Relaxed structures from a DFT study of As on Ga's site at the intrinsic stacking fault on (111) in GaN (F-43m)

They can include metastable forms and reference structures, such as a clean host or a free molecule. Learned potentials proposed many of the starting structures, and made any amorphous part.

A guest at one site (AsGa95N96), relaxed in r2SCAN:
192
Lattice="9.543 -5.5097 0 0 11.0193 0 0 0 20.7713" pbc="T T T"
Ga 4.785 -2.747 0
Ga 6.374 0.01 0
Ga 0.013 5.519 0
Ga 3.195 5.516 0
N 4.787 -2.744 1.95
N 7.973 -2.743 1.948
N 0.014 0.009 1.942
N 3.196 0.015 1.941
N 1.61 2.761 1.941
N 4.842 2.796 1.871
N 7.983 2.768 1.941
N 0.017 5.518 1.95
N 6.388 5.53 1.941
N 1.61 8.277 1.949
N 6.376 0.011 1.951
N 3.197 5.517 1.951
Ga 3.257 1.881 2.528
Ga 6.379 -3.66 2.596
Ga 1.603 -0.902 2.575
Ga 4.783 -0.905 2.596
Ga 7.968 -0.907 2.596
Ga 0.019 1.841 2.575
Ga 6.386 1.856 2.589
Ga 1.608 4.596 2.596
Ga 4.8 4.604 2.589
Ga 7.966 4.6 2.592
Ga 0.02 7.355 2.596
Ga 3.198 7.355 2.596
N 3.506 2.024 4.375
N 6.364 -3.648 4.546
N 4.773 -0.905 4.548
N 7.969 -0.926 4.548
N 6.443 1.842 4.54
N 1.602 4.587 4.548
N 7.951 4.591 4.545
N 4.816 4.659 4.54
N 0.023 7.337 4.546
N 3.182 7.365 4.548
N 9.5 -3.702 4.552
N 1.545 10.081 4.553
Ga 3.19 -1.827 5.203
Ga 6.367 -1.823 5.196
As 1.622 0.939 5.237
Ga 4.831 0.948 5.166
Ga 7.986 0.909 5.196
Ga 9.504 3.646 5.21
Ga 0.012 3.677 5.203
Ga 3.236 3.71 5.166
Ga 6.359 3.672 5.186
Ga 1.604 6.426 5.196
Ga 7.908 6.408 5.21
Ga 4.78 6.462 5.196
N 9.53 -1.85 7.148
N 6.348 -1.843 7.147
N 4.749 0.91 7.132
N 7.941 0.902 7.148
N 3.163 3.658 7.132
N 6.343 3.663 7.143
N 1.578 6.42 7.147
N 4.751 6.427 7.148
N 3.163 9.179 7.148
N 9.515 3.652 7.156
N 7.92 6.415 7.156
N 1.507 0.87 7.293
Ga 7.935 -2.765 7.8
Ga 3.172 -0.015 7.815
Ga 6.343 -0.007 7.792
Ga 9.531 -0.01 7.799
Ga 4.752 2.744 7.789
Ga 7.925 2.733 7.8
Ga 1.573 2.755 7.815
Ga 3.165 5.497 7.792
Ga 6.329 5.497 7.8
Ga 1.572 8.255 7.8
Ga 4.757 8.259 7.799
Ga 9.466 5.465 7.855
N 7.939 -2.763 9.746
N 6.348 -0.007 9.741
N 9.531 -0.008 9.745
N 4.757 2.747 9.74
N 7.935 2.742 9.747
N 3.167 5.501 9.741
N 6.342 5.501 9.747
N 1.576 8.258 9.747
N 4.758 8.259 9.745
N 3.174 -0.009 9.757
N 1.578 2.753 9.757
N 9.504 5.488 9.79
Ga 6.349 -1.842 10.39
Ga 9.528 -1.843 10.397
Ga 1.571 0.907 10.383
Ga 4.762 0.914 10.395
Ga 7.938 0.907 10.391
Ga 3.172 3.667 10.395
Ga 6.347 3.665 10.392
Ga 9.524 3.652 10.409
Ga 1.579 6.419 10.39
Ga 4.755 6.422 10.391
Ga 7.925 6.423 10.409
Ga 3.168 9.174 10.397
N 6.354 -1.84 12.338
N 9.534 -1.84 12.342
N 1.583 0.914 12.334
N 4.766 0.916 12.34
N 7.945 0.913 12.337
N 3.176 3.67 12.34
N 6.355 3.669 12.339
N 1.583 6.423 12.337
N 4.762 6.424 12.337
N 3.173 9.177 12.342
N 9.536 3.663 12.35
N 7.94 6.427 12.35
Ga 7.944 -2.756 12.988
Ga 3.173 -0.002 12.98
Ga 6.355 -0.004 12.983
Ga 9.536 -0.003 12.983
Ga 7.944 2.748 12.986
Ga 1.584 2.75 12.98
Ga 4.766 2.752 12.984
Ga 3.174 5.506 12.983
Ga 6.352 5.506 12.986
Ga 9.536 5.506 12.98
Ga 1.585 8.258 12.988
Ga 4.765 8.26 12.983
N 4.772 -2.756 14.931
N 7.952 -2.753 14.935
N 0.003 0.002 14.928
N 3.182 0 14.928
N 6.362 0 14.93
N 9.542 0.001 14.931
N 1.591 2.756 14.928
N 4.772 2.756 14.931
N 7.952 2.755 14.932
N 3.18 5.51 14.93
N 6.361 5.51 14.932
N 1.591 8.264 14.935
Ga 6.362 -3.672 15.58
Ga 1.592 -0.917 15.576
Ga 4.772 -0.919 15.575
Ga 7.953 -0.916 15.58
Ga 0.002 1.838 15.576
Ga 3.182 1.837 15.575
Ga 6.363 1.837 15.576
Ga 1.59 4.593 15.576
Ga 4.771 4.593 15.576
Ga 7.957 4.594 15.572
Ga 0 7.347 15.58
Ga 3.182 7.346 15.58
N 6.369 -3.669 17.528
N 1.6 -0.913 17.524
N 4.779 -0.916 17.523
N 7.958 -0.913 17.528
N 0.009 1.843 17.524
N 3.189 1.842 17.522
N 6.37 1.841 17.523
N 1.596 4.598 17.523
N 4.779 4.597 17.523
N 7.968 4.601 17.517
N 3.188 7.349 17.528
N 0.007 7.351 17.528
Ga 7.963 -4.584 18.17
Ga 3.19 -1.833 18.172
Ga 6.369 -1.832 18.175
Ga 1.6 0.924 18.169
Ga 4.78 0.921 18.166
Ga 7.959 0.924 18.175
Ga 0.007 3.68 18.172
Ga 3.187 3.68 18.166
Ga 6.379 3.683 18.156
Ga 1.598 6.432 18.175
Ga 4.779 6.432 18.175
Ga 0.011 9.189 18.17
N 7.97 -4.578 20.118
N 3.196 -1.83 20.12
N 6.374 -1.828 20.124
N 1.605 0.927 20.118
N 4.787 0.926 20.111
N 7.965 0.927 20.124
N 0.013 3.684 20.12
N 3.194 3.683 20.111
N 6.397 3.694 20.094
N 1.604 6.435 20.124
N 4.785 6.435 20.124
N 0.019 9.192 20.118
Ga 4.808 2.777 20.725
Ga 7.967 -2.744 20.767
Ga 0.014 0.009 20.76
Ga 3.197 0.008 20.761
Ga 1.605 2.765 20.761
Ga 7.971 2.767 20.764
Ga 6.381 5.521 20.764
Ga 1.607 8.272 20.767

A guest at one site (AsGa95N96), relaxed in r2SCAN:
192
Lattice="9.543 -5.5097 0 0 11.0193 0 0 0 20.7713" pbc="T T T"
N 4.773 -2.756 1.942
N 7.946 -2.75 1.926
N 3.19 -0.004 1.909
N 6.364 0 1.942
N 1.592 2.763 1.909
N 4.781 2.759 1.926
N 7.955 2.754 1.942
N 0.001 5.509 1.942
N 3.183 5.509 1.942
N 6.364 5.51 1.942
N 9.538 5.505 1.909
N 1.592 8.255 1.926
Ga 1.592 -0.92 2.511
Ga 0 1.837 2.511
Ga 3.184 1.837 2.511
Ga 6.364 -3.674 2.585
Ga 4.775 -0.92 2.58
Ga 7.955 -0.919 2.585
Ga 6.363 1.836 2.585
Ga 1.592 4.593 2.58
Ga 4.773 4.591 2.585
Ga 7.953 4.59 2.58
Ga 0.002 7.347 2.585
Ga 3.183 7.347 2.585
N 6.377 -3.676 4.538
N 1.592 -0.877 4.46
N 4.775 -0.919 4.533
N 7.964 -0.929 4.538
N 0.038 1.815 4.46
N 3.147 1.815 4.46
N 6.35 1.833 4.538
N 1.592 4.593 4.533
N 4.764 4.581 4.538
N 7.953 4.59 4.533
N 0.006 7.359 4.538
N 3.179 7.359 4.538
Ga 3.195 -1.829 5.198
Ga 6.369 -1.84 5.198
As 1.592 0.918 5.213
Ga 4.773 0.904 5.198
Ga 7.954 0.918 5.192
Ga 0.015 3.679 5.198
Ga 3.17 3.679 5.198
Ga 6.359 3.67 5.198
Ga 9.533 3.68 5.198
Ga 1.592 6.434 5.198
Ga 4.773 6.428 5.192
Ga 7.955 6.413 5.198
N 7.965 -4.593 7.136
N 3.179 -1.827 7.136
N 6.366 -1.838 7.141
N 4.763 0.916 7.136
N 7.954 0.918 7.132
N 0.008 3.665 7.136
N 3.176 3.665 7.136
N 6.361 3.671 7.141
N 1.592 6.43 7.141
N 4.773 6.428 7.132
N 0.006 9.192 7.136
Ga 4.772 -2.756 7.797
Ga 7.961 -2.759 7.806
Ga 6.364 0.001 7.797
Ga 4.767 2.751 7.806
Ga 7.956 2.754 7.797
Ga 0 5.509 7.797
Ga 3.184 5.509 7.797
Ga 6.364 5.511 7.797
Ga 1.592 8.272 7.806
Ga 3.212 -0.017 7.893
N 1.592 0.918 7.916
Ga 1.592 2.788 7.893
Ga 9.516 5.493 7.893
N 7.957 -2.757 9.749
N 6.379 -0.002 9.738
N 9.539 0.014 9.738
N 7.945 2.742 9.738
N 4.771 2.753 9.749
N 3.189 5.523 9.738
N 6.349 5.508 9.738
N 1.592 8.267 9.749
N 4.782 8.252 9.738
N 3.279 -0.056 9.837
N 1.592 2.866 9.837
N 9.448 5.453 9.837
Ga 1.592 0.918 10.19
Ga 6.363 -1.836 10.39
Ga 9.53 -1.812 10.428
Ga 4.803 0.918 10.428
Ga 7.954 0.918 10.393
Ga 9.53 3.647 10.428
Ga 3.198 3.698 10.428
Ga 6.365 3.673 10.39
Ga 1.592 6.426 10.39
Ga 4.773 6.428 10.393
Ga 7.925 6.428 10.428
Ga 3.197 9.157 10.428
N 6.358 -1.833 12.339
N 1.592 0.918 12.266
N 7.954 0.918 12.341
N 6.37 3.676 12.339
N 1.592 6.421 12.339
N 4.773 6.428 12.341
N 7.939 -4.582 12.366
N 9.528 -1.829 12.366
N 4.788 0.928 12.366
N 3.199 3.681 12.366
N 0.003 9.164 12.366
N 3.181 9.164 12.366
Ga 0.02 0.01 12.943
Ga 3.165 0.01 12.943
Ga 1.592 2.733 12.943
Ga 7.945 -2.75 12.996
Ga 6.367 0 12.991
Ga 4.783 2.76 12.996
Ga 7.953 2.752 12.991
Ga 0 5.512 12.991
Ga 3.185 5.512 12.991
Ga 6.361 5.51 12.991
Ga 1.592 8.253 12.996
Ga 4.774 8.261 12.991
N 4.775 -2.757 14.939
N 7.95 -2.752 14.943
N 0.005 0.001 14.912
N 3.18 0.001 14.912
N 6.366 -0.001 14.939
N 1.592 2.751 14.912
N 4.778 2.757 14.943
N 7.953 2.753 14.939
N 0.001 5.511 14.939
N 3.184 5.511 14.939
N 6.361 5.509 14.939
N 1.592 8.259 14.943
Ga 6.363 -3.674 15.579
Ga 1.592 -0.915 15.558
Ga 4.767 -0.915 15.563
Ga 7.954 -0.918 15.579
Ga 0.005 1.834 15.558
Ga 3.18 1.834 15.558
Ga 6.365 1.836 15.579
Ga 1.592 4.583 15.563
Ga 4.774 4.592 15.579
Ga 7.961 4.595 15.563
Ga 0.001 7.345 15.579
Ga 3.183 7.345 15.579
N 6.361 -3.672 17.529
N 1.592 -0.919 17.514
N 4.769 -0.916 17.517
N 7.951 -0.917 17.529
N 0.001 1.836 17.514
N 3.183 1.836 17.514
N 6.367 1.838 17.529
N 1.592 4.587 17.517
N 4.776 4.593 17.529
N 7.958 4.593 17.517
N 0.002 7.342 17.529
N 3.183 7.342 17.529
Ga 1.592 0.918 18.149
Ga 7.954 -4.59 18.156
Ga 6.358 -1.834 18.162
Ga 4.774 0.92 18.156
Ga 7.954 0.918 18.17
Ga 0 3.672 18.156
Ga 3.185 3.672 18.156
Ga 6.37 3.676 18.162
Ga 1.592 6.421 18.162
Ga 4.773 6.428 18.17
Ga 0.003 9.181 18.156
Ga 3.181 9.181 18.156
N 7.951 -4.589 20.108
N 6.356 -1.833 20.114
N 9.54 -1.835 20.108
N 1.592 0.918 20.102
N 4.777 0.921 20.108
N 7.954 0.918 20.122
N 3.187 3.674 20.108
N 6.371 3.677 20.114
N 1.592 6.419 20.114
N 4.773 6.428 20.122
N 0.003 9.178 20.108
N 3.182 9.178 20.108
Ga 7.947 -2.751 20.744
Ga 3.187 -0.003 20.73
Ga 1.592 2.76 20.73
Ga 4.781 2.759 20.744
Ga 9.54 5.507 20.73
Ga 1.592 8.255 20.744
Ga 4.771 -2.755 20.76
Ga 6.363 0.002 20.76
Ga 7.956 2.754 20.76
Ga 0.001 5.508 20.76
Ga 3.184 5.508 20.76
Ga 6.365 5.511 20.76

A guest at one site (AsGa95N96), relaxed in r2SCAN:
192
Lattice="9.543 -5.5097 0 0 11.0193 0 0 0 20.7713" pbc="T T T"
Ga 4.796 -2.748 0.002
Ga 7.978 -2.744 0
Ga 0.038 0.022 0.03
Ga 6.391 0.007 0.005
Ga 4.79 2.766 0.004
Ga 7.978 2.775 -0.002
Ga 0.018 5.528 0.002
Ga 3.201 5.531 0.005
Ga 6.392 5.521 -0.002
Ga 1.612 8.281 0
Ga 3.242 -0.002 0.07
Ga 1.619 2.809 0.07
N 7.973 -2.747 1.95
N 7.967 2.766 1.948
N 6.379 5.516 1.948
N 1.607 8.279 1.95
N 4.794 -2.749 1.952
N 0.009 0.005 1.979
N 3.224 -0.008 2.011
N 6.385 0.005 1.954
N 1.605 2.796 2.011
N 4.784 2.762 1.952
N 0.017 5.526 1.952
N 3.197 5.527 1.954
Ga 6.383 -3.668 2.597
Ga 1.609 -0.908 2.613
Ga 4.807 -0.921 2.626
Ga 7.975 -0.911 2.6
Ga 0.018 1.847 2.613
Ga 3.194 1.844 2.612
Ga 6.377 1.844 2.596
Ga 1.606 4.624 2.626
Ga 4.785 4.601 2.596
Ga 7.964 4.598 2.608
Ga 0.015 7.362 2.597
Ga 3.199 7.362 2.6
N 6.375 -3.669 4.547
N 7.967 -0.913 4.549
N 6.372 1.841 4.545
N 4.781 4.597 4.545
N 0.01 7.356 4.547
N 3.192 7.356 4.549
N 1.6 -0.913 4.561
N 4.793 -0.918 4.569
N 0.009 1.842 4.561
N 3.193 1.844 4.561
N 1.602 4.61 4.569
N 7.958 4.595 4.556
Ga 7.962 -4.588 5.199
Ga 3.193 -1.829 5.2
Ga 6.381 -1.836 5.202
Ga 1.601 0.924 5.202
Ga 4.783 0.923 5.199
Ga 7.963 0.924 5.191
Ga 0.012 3.68 5.2
Ga 3.191 3.681 5.199
Ga 6.368 3.677 5.195
Ga 1.6 6.444 5.202
Ga 4.782 6.434 5.191
Ga 0.007 9.189 5.199
N 7.954 -4.591 7.147
N 3.185 -1.834 7.148
N 6.369 -1.837 7.149
N 1.594 0.92 7.149
N 4.777 0.921 7.147
N 7.956 0.921 7.14
N 0.004 3.675 7.148
N 3.186 3.676 7.147
N 6.363 3.674 7.143
N 1.594 6.434 7.149
N 4.776 6.429 7.14
N 0.001 9.184 7.147
Ga 4.775 -2.755 7.789
Ga 7.957 -2.755 7.794
Ga 0.002 0.001 7.792
Ga 3.185 0.002 7.792
Ga 6.366 0.002 7.789
Ga 1.595 2.758 7.792
Ga 4.774 2.757 7.792
Ga 7.952 2.756 7.791
Ga 0.002 5.513 7.789
Ga 3.185 5.513 7.789
Ga 6.363 5.509 7.791
Ga 1.592 8.269 7.794
N 7.947 -2.758 9.739
N 3.179 -0.001 9.738
N 6.359 0.001 9.735
N 9.537 -0.002 9.734
N 1.588 2.754 9.738
N 4.769 2.753 9.738
N 7.945 2.753 9.739
N 3.18 5.507 9.735
N 6.356 5.505 9.739
N 9.539 5.507 9.738
N 1.585 8.262 9.739
N 4.767 8.26 9.734
Ga 6.353 -1.836 10.374
Ga 9.538 -1.838 10.377
Ga 1.587 0.916 10.377
Ga 4.77 0.918 10.38
Ga 7.949 0.916 10.383
Ga 3.18 3.672 10.38
Ga 6.356 3.669 10.39
Ga 9.536 3.67 10.379
Ga 1.587 6.42 10.374
Ga 4.768 6.426 10.383
Ga 7.946 6.423 10.379
Ga 3.177 9.18 10.377
N 6.34 -1.834 12.317
N 9.53 -1.844 12.323
N 1.581 0.913 12.324
N 4.764 0.916 12.327
N 7.944 0.913 12.331
N 3.176 3.668 12.327
N 6.347 3.665 12.341
N 9.529 3.664 12.326
N 1.581 6.407 12.317
N 4.762 6.423 12.331
N 7.938 6.42 12.326
N 3.168 9.175 12.323
Ga 7.927 -2.754 12.948
Ga 1.578 8.242 12.948
Ga 3.175 -0.005 12.957
Ga 6.351 -0.003 12.972
Ga 9.533 -0.01 12.972
Ga 4.755 2.745 12.985
Ga 7.941 2.747 12.979
Ga 1.583 2.752 12.957
Ga 3.173 5.502 12.972
Ga 6.35 5.503 12.979
Ga 9.53 5.502 12.961
Ga 4.758 8.261 12.972
N 7.906 -2.748 14.884
N 3.173 -0.011 14.906
N 6.346 -0.002 14.922
N 9.528 -0.015 14.922
N 4.734 2.733 14.947
N 7.933 2.746 14.931
N 1.577 2.754 14.905
N 3.171 5.496 14.922
N 6.345 5.497 14.931
N 9.534 5.505 14.912
N 1.573 8.221 14.884
N 4.751 8.259 14.922
Ga 9.505 -3.652 15.5
Ga 1.59 10.057 15.5
Ga 4.761 -0.926 15.568
Ga 7.933 -0.924 15.568
Ga 3.131 1.808 15.568
Ga 6.339 1.828 15.579
Ga 9.527 1.822 15.568
Ga 1.579 4.586 15.568
Ga 4.753 4.576 15.579
Ga 7.945 4.587 15.57
Ga 3.166 7.332 15.568
Ga 6.341 7.34 15.568
N 9.437 -3.542 17.408
N 1.651 9.944 17.408
N 4.775 -0.925 17.519
N 7.924 -0.889 17.52
N 6.317 1.838 17.531
N 9.526 1.824 17.521
N 1.587 4.598 17.519
N 4.75 4.552 17.531
N 7.959 4.595 17.521
N 3.192 7.307 17.52
N 6.343 7.338 17.521
N 3.053 1.763 17.569
Ga 7.949 -4.577 18.159
Ga 6.364 -1.842 18.172
Ga 9.522 -1.779 18.164
As 1.424 0.822 18.237
Ga 4.743 0.891 18.196
Ga 7.926 0.932 18.174
Ga 3.143 3.662 18.196
Ga 6.361 3.673 18.175
Ga 1.587 6.432 18.172
Ga 4.77 6.398 18.174
Ga 3.22 9.135 18.164
Ga 0.011 9.172 18.159
N 7.988 -4.578 20.115
N 3.206 -1.824 20.121
N 6.384 -1.829 20.122
N 4.798 0.925 20.135
N 7.97 0.936 20.124
N 0.024 3.689 20.121
N 3.2 3.693 20.135
N 6.381 3.684 20.123
N 1.608 6.443 20.122
N 4.795 6.435 20.124
N 0.029 9.207 20.115
N 1.681 0.971 20.376

A guest at one site (AsGa95N96), relaxed in r2SCAN:
192
Lattice="9.543 -5.5097 0 0 11.0193 0 0 0 20.7713" pbc="T T T"
Ga 7.934 -2.765 0.004
Ga 3.17 -0.015 0.019
Ga 6.342 -0.008 -0.001
Ga 9.531 -0.009 0.006
Ga 7.921 2.732 0.009
Ga 1.572 2.753 0.018
Ga 3.164 5.496 -0.001
Ga 6.327 5.494 0.009
Ga 1.572 8.254 0.004
Ga 4.758 8.259 0.006
Ga 9.463 5.464 0.059
N 4.755 2.745 1.949
N 7.94 -2.763 1.952
N 3.17 -0.009 1.963
N 6.347 -0.009 1.95
N 9.532 -0.007 1.953
N 1.577 2.75 1.963
N 7.932 2.743 1.958
N 3.166 5.501 1.95
N 6.341 5.498 1.958
N 9.506 5.489 1.996
N 1.577 8.258 1.952
N 4.759 8.258 1.953
Ga 9.528 -3.683 2.607
Ga 4.762 -0.927 2.606
Ga 7.94 -0.925 2.598
Ga 3.169 1.829 2.605
Ga 6.343 1.826 2.602
Ga 9.529 1.83 2.6
Ga 1.578 4.587 2.606
Ga 4.753 4.581 2.602
Ga 7.921 4.573 2.624
Ga 3.169 7.339 2.598
Ga 6.349 7.337 2.6
Ga 1.574 10.093 2.607
N 7.945 -0.922 4.546
N 9.536 1.833 4.548
N 3.174 7.342 4.546
N 6.356 7.341 4.548
N 9.535 -3.676 4.554
N 4.766 -0.924 4.552
N 3.173 1.832 4.552
N 6.352 1.831 4.55
N 1.583 4.589 4.552
N 4.761 4.586 4.55
N 7.938 4.583 4.566
N 1.584 10.096 4.554
Ga 6.357 -1.841 5.196
Ga 9.536 -1.839 5.197
Ga 1.584 0.914 5.198
Ga 4.764 0.913 5.198
Ga 7.946 0.914 5.194
Ga 3.173 3.669 5.198
Ga 6.349 3.666 5.203
Ga 9.536 3.669 5.199
Ga 1.584 6.426 5.196
Ga 4.765 6.424 5.194
Ga 7.946 6.424 5.199
Ga 3.175 9.178 5.197
N 7.953 -4.59 7.145
N 3.182 -1.837 7.145
N 6.363 -1.837 7.144
N 1.591 0.918 7.145
N 4.772 0.918 7.146
N 7.953 0.917 7.141
N 0 3.675 7.145
N 3.18 3.674 7.146
N 6.36 3.672 7.149
N 1.591 6.429 7.144
N 4.771 6.429 7.141
N 0.002 9.183 7.145
Ga 4.774 -2.754 7.793
Ga 7.954 -2.753 7.794
Ga 0.001 0.001 7.793
Ga 3.181 -0.001 7.792
Ga 6.364 0 7.791
Ga 1.59 2.756 7.792
Ga 4.771 2.754 7.794
Ga 7.955 2.754 7.789
Ga 0.002 5.511 7.793
Ga 3.182 5.512 7.791
Ga 6.363 5.513 7.789
Ga 1.593 8.265 7.794
N 4.78 -2.75 9.739
N 7.961 -2.748 9.74
N 0.008 0.005 9.739
N 3.188 0.003 9.737
N 6.372 0.003 9.737
N 1.597 2.759 9.737
N 4.78 2.76 9.739
N 7.966 2.757 9.733
N 0.009 5.515 9.739
N 3.189 5.517 9.737
N 6.37 5.521 9.733
N 1.6 8.268 9.74
Ga 7.961 -4.584 10.383
Ga 3.19 -1.832 10.385
Ga 6.371 -1.831 10.387
Ga 1.599 0.923 10.383
Ga 4.781 0.921 10.379
Ga 7.961 0.923 10.386
Ga 0.008 3.679 10.385
Ga 3.188 3.68 10.379
Ga 6.379 3.683 10.368
Ga 1.599 6.433 10.387
Ga 4.78 6.433 10.386
Ga 0.011 9.187 10.383
N 7.97 -4.578 12.33
N 3.197 -1.829 12.332
N 6.376 -1.828 12.335
N 1.605 0.927 12.33
N 4.787 0.925 12.323
N 7.966 0.927 12.333
N 0.014 3.683 12.332
N 3.195 3.683 12.323
N 6.398 3.694 12.304
N 1.605 6.436 12.335
N 4.786 6.436 12.333
N 0.02 9.192 12.33
Ga 4.809 2.777 12.932
Ga 4.786 -2.747 12.979
Ga 7.968 -2.744 12.977
Ga 0.015 0.008 12.97
Ga 3.197 0.009 12.972
Ga 6.375 0.011 12.98
Ga 1.606 2.765 12.972
Ga 7.972 2.766 12.973
Ga 0.014 5.519 12.979
Ga 3.196 5.516 12.98
Ga 6.381 5.521 12.973
Ga 1.608 8.273 12.977
N 4.845 2.798 14.848
N 4.788 -2.743 14.929
N 7.975 -2.743 14.93
N 0.015 0.009 14.924
N 3.196 0.016 14.924
N 6.378 0.011 14.931
N 1.612 2.76 14.924
N 7.984 2.768 14.92
N 0.018 5.518 14.929
N 3.198 5.518 14.931
N 6.389 5.53 14.92
N 1.612 8.279 14.93
Ga 3.261 1.883 15.513
Ga 6.38 -3.66 15.575
Ga 1.603 -0.902 15.558
Ga 4.784 -0.904 15.576
Ga 7.969 -0.906 15.576
Ga 0.021 1.84 15.558
Ga 6.387 1.857 15.57
Ga 1.609 4.595 15.576
Ga 4.801 4.603 15.57
Ga 7.966 4.599 15.572
Ga 0.021 7.355 15.575
Ga 3.199 7.355 15.576
N 3.533 2.04 17.35
N 9.498 -3.707 17.54
N 6.365 -3.646 17.526
N 4.773 -0.904 17.528
N 7.971 -0.927 17.528
N 6.45 1.84 17.52
N 1.603 4.586 17.528
N 7.95 4.59 17.525
N 4.818 4.666 17.52
N 0.025 7.335 17.526
N 3.182 7.367 17.528
N 1.539 10.08 17.54
Ga 4.834 0.95 18.145
Ga 3.24 3.712 18.145
Ga 3.19 -1.826 18.183
Ga 6.367 -1.822 18.175
As 1.618 0.934 18.214
Ga 7.989 0.908 18.177
Ga 9.5 3.642 18.191
Ga 0.013 3.676 18.183
Ga 6.357 3.67 18.165
Ga 1.606 6.425 18.175
Ga 7.904 6.406 18.191
Ga 4.78 6.465 18.177
N 9.53 -1.85 20.127
N 6.348 -1.843 20.126
N 4.749 0.909 20.112
N 7.941 0.901 20.129
N 9.512 3.65 20.137
N 3.162 3.658 20.112
N 6.341 3.661 20.123
N 1.578 6.419 20.126
N 4.75 6.427 20.129
N 7.917 6.413 20.137
N 3.163 9.178 20.127
N 1.502 0.867 20.246
Ga 4.75 2.743 20.767
